Relaxed point defects in Cd2AgTlSe4 (Pmn21)

Each is one defect in a periodic cell, named by the atoms that it adds and removes. Nearby atoms may have rearranged, and its site needn't be the most stable one. Unless it was free, the lattice is the bulk crystal's, which may come from another functional.

One Ag vacancy (Ag7Cd16Se32Tl8), relaxed in r2SCAN+rVV10:
63
Lattice="8.6609 7.4622 -7.0741 17.3219 0 -14.1481 0 0 -14.1481" pbc="T T T"
Se 19.272 5.084 -29.1
Cd 19.49 2.575 -28.337
Tl 21.567 6.142 -28.322
Se 17.322 6.251 -25.879
Se 15.104 2.512 -25.659
Se 19.54 2.512 -25.659
Se 21.644 6.198 -25.629
Tl 17.322 1.315 -24.782
Cd 15.246 5.037 -24.807
Cd 19.398 5.037 -24.807
Ag 12.995 1.239 -24.726
Se 12.985 1.233 -22.095
Se 17.322 1.262 -22.092
Se 10.776 4.942 -22.105
Se 15.199 4.978 -22.137
Se 19.445 4.978 -22.137
Cd 10.748 2.42 -21.249
Cd 15.145 2.489 -21.213
Cd 19.499 2.489 -21.213
Ag 8.661 6.231 -21.203
Tl 12.986 6.17 -21.212
Ag 17.322 6.228 -21.206
Tl 21.658 6.17 -21.212
Se 6.471 2.494 -18.582
Se 10.851 2.494 -18.582
Se 15.113 2.514 -18.554
Se 19.531 2.514 -18.554
Se 8.661 6.237 -18.567
Se 17.322 6.223 -18.588
Se 13.008 6.205 -18.53
Se 21.635 6.205 -18.53
Ag 4.345 1.224 -17.689
Tl 8.661 1.198 -17.716
Ag 12.977 1.224 -17.689
Tl 17.322 1.29 -17.67
Cd 6.499 4.978 -17.675
Cd 10.823 4.978 -17.675
Cd 15.184 4.995 -17.58
Cd 19.46 4.995 -17.58
Se 4.309 1.236 -15.044
Se 8.661 1.245 -15.03
Se 13.012 1.236 -15.044
Se 17.322 1.258 -14.993
Se 6.511 4.973 -15.018
Se 10.811 4.973 -15.018
Se 15.371 5.084 -14.952
Cd 15.153 2.575 -14.189
Tl 13.077 6.142 -14.174
Cd 6.486 2.465 -14.149
Cd 10.836 2.465 -14.149
Ag 8.661 6.234 -14.142
Se 6.476 2.471 -11.491
Se 10.846 2.471 -11.491
Se 8.661 6.229 -11.502
Se 13 6.198 -11.481
Ag 4.327 1.239 -10.578
Cd 6.493 4.972 -10.617
Cd 10.829 4.972 -10.617
Tl 8.661 1.253 -10.504
Se 6.546 4.942 -7.957
Se 8.661 1.018 -7.869
Se 4.337 1.233 -7.947
Cd 6.574 2.42 -7.101
